Relaxed structures: P63/mmc La(0001) on P-3m1 BaMg2P2(0001)

4 cells of La(0001) on 3 of BaMg2P2(0001), with [2-1-10] along [1-100]; the film is strained by +0.4% and +0.4% in the plane and −0.4% along its normal. The learned potential PET-MAD placed the film on the substrate, for up to three pairs of terminations. DFT then relaxed up to 6 Å on each side of the interface, with the rest of the substrate held and the rest of the film rigid, and the same atoms of each slab alone.

The interface (Ba9La16Mg18P18), relaxed in r2SCAN+rVV10:
61
Lattice="0 7.5345 0 -6.525 -3.7672 0 0 0 44.8" pbc="T T F"
Mg -4.356 -2.51 6.633
Mg -2.181 1.257 6.633
Mg -0.006 5.025 6.633
P -2.179 -1.256 7.185
P -4.354 2.511 7.185
P -0.004 2.511 7.185
Ba -6.524 -3.764 9.366
Ba -4.349 0.003 9.366
Ba -2.174 3.77 9.366
P -4.35 -2.511 11.451
P -2.175 1.256 11.451
P 0 5.023 11.451
Mg -2.175 -1.256 12.21
Mg -4.35 2.511 12.21
Mg 0 2.511 12.21
Mg -4.35 -2.511 14.068
Mg -2.175 1.256 14.068
Mg 0 5.023 14.068
P -2.175 -1.256 14.827
P -4.35 2.511 14.827
P 0 2.511 14.827
Ba -4.35 0 16.928
Ba 0 0 16.928
Ba -2.175 3.767 16.928
P -4.35 -2.511 19.03
P -2.175 1.256 19.03
P 0 5.023 19.03
Mg -2.175 -1.256 19.789
Mg -4.35 2.511 19.789
Mg 0 2.511 19.789
Mg -4.35 -2.511 21.646
Mg -2.175 1.256 21.646
Mg 0 5.023 21.646
P -2.175 -1.256 22.405
P -4.35 2.511 22.405
P 0 2.511 22.405
Ba -4.29 -0.028 24.478
Ba -0.003 0.066 24.475
Ba -2.231 3.732 24.48
P 0.001 5.025 26.29
P -2.174 1.263 26.95
P -4.345 -2.509 27.031
Mg -4.518 2.403 27.226
Mg -0.007 2.711 27.224
Mg -1.99 6.2 27.228
La -6.492 -3.134 29.52
La -3.818 -0.354 29.525
La -2.729 3.486 29.503
La -0.004 5.019 29.603
La -4.278 1.53 32.545
La -0.793 3.04 32.533
La -1.252 -0.723 32.559
La -4.297 5.032 32.618
La -6.385 -2.446 35.588
La -3.123 -0.562 35.588
La -6.385 1.322 35.588
La -3.123 3.205 35.588
La -5.315 -0.554 38.343
La -2.053 1.329 38.343
La -5.315 3.213 38.343
La -2.053 5.096 38.343

The strained slab of P63/mmc La(0001) alone (La16), relaxed in r2SCAN+rVV10:
16
Lattice="0 7.5345 0 -6.525 -3.7672 0 0 0 22.4" pbc="T T F"
La -6.286 -2.695 6.879
La -3.027 -0.794 6.883
La -6.274 1.127 6.899
La -3.06 2.972 6.881
La -4.096 1.109 9.745
La -0.854 2.999 9.676
La -4.11 4.884 9.734
La -0.853 6.774 9.745
La -6.275 -2.656 12.804
La -3.012 -0.772 12.804
La -6.275 1.112 12.804
La -3.012 2.995 12.804
La -5.205 -0.765 15.558
La -1.942 1.119 15.558
La -5.205 3.003 15.558
La -1.942 4.886 15.558
